Relaxed structures: WSeTe on MoSeS

In the stack, the two sheets are strained by up to about 3% to share a cell.

The stack (Mo13S13Se25Te12W12), relaxed in r2SCAN+rVV10:
75
Lattice="11.7649 0 0 -5.8825 10.1887 0 0 0 24.3182" pbc="T T F"
Se 6.788 0.261 7.008
Se 3.62 1.045 7.008
Se 0.453 1.829 7.007
Se 9.05 2.613 7.008
Se 5.882 3.396 7.008
Se 2.715 4.18 7.007
Se -0.452 4.964 7.007
Se 8.145 5.748 7.007
Se 4.977 6.531 7.008
Se 1.81 7.315 7.007
Se -1.358 8.099 7.008
Se -4.525 8.882 7.008
Se 4.073 9.666 7.007
Mo 0 0 8.694
Mo 8.597 0.783 8.693
Mo 5.43 1.568 8.693
Mo 2.263 2.352 8.693
Mo -0.904 3.134 8.692
Mo 7.693 3.918 8.693
Mo 4.526 4.703 8.693
Mo 1.358 5.487 8.691
Mo -1.81 6.269 8.692
Mo 6.788 7.054 8.694
Mo 3.62 7.838 8.693
Mo 0.451 8.622 8.692
Mo -2.716 9.405 8.694
S 6.785 0.262 10.21
S 3.621 1.046 10.211
S 0.456 1.829 10.207
S 9.051 2.61 10.21
S 5.884 3.397 10.213
S 2.718 4.183 10.205
S -0.451 4.961 10.202
S 8.145 5.744 10.208
S 4.977 6.533 10.209
S 1.807 7.317 10.203
S -1.36 8.097 10.206
S -4.525 8.882 10.211
S 4.071 9.667 10.21
Te 2.27 0.17 13.835
Te 8.154 0.171 13.835
Te -0.674 1.869 13.836
Te 5.213 1.868 13.833
Te 2.269 3.563 13.839
Te 8.151 3.568 13.835
Te -0.672 5.266 13.842
Te 5.212 5.261 13.835
Te -3.611 6.965 13.836
Te 2.273 6.96 13.84
Te -0.667 8.663 13.838
Te 5.213 8.659 13.835
W 0.31 0.17 15.704
W 6.193 0.171 15.705
W 3.252 1.867 15.705
W 9.134 1.869 15.705
W 0.31 3.566 15.706
W 6.192 3.566 15.705
W -2.633 5.266 15.706
W 3.251 5.263 15.706
W 0.311 6.963 15.706
W 6.193 6.962 15.704
W -2.631 8.661 15.705
W 3.253 8.661 15.705
Se 2.271 0.17 17.327
Se 8.153 0.17 17.327
Se -0.67 1.868 17.328
Se 5.212 1.868 17.328
Se 2.271 3.566 17.328
Se 8.153 3.566 17.327
Se -0.671 5.265 17.328
Se 5.212 5.265 17.327
Se -3.612 6.963 17.328
Se 2.271 6.963 17.328
Se -0.67 8.661 17.328
Se 5.212 8.661 17.327
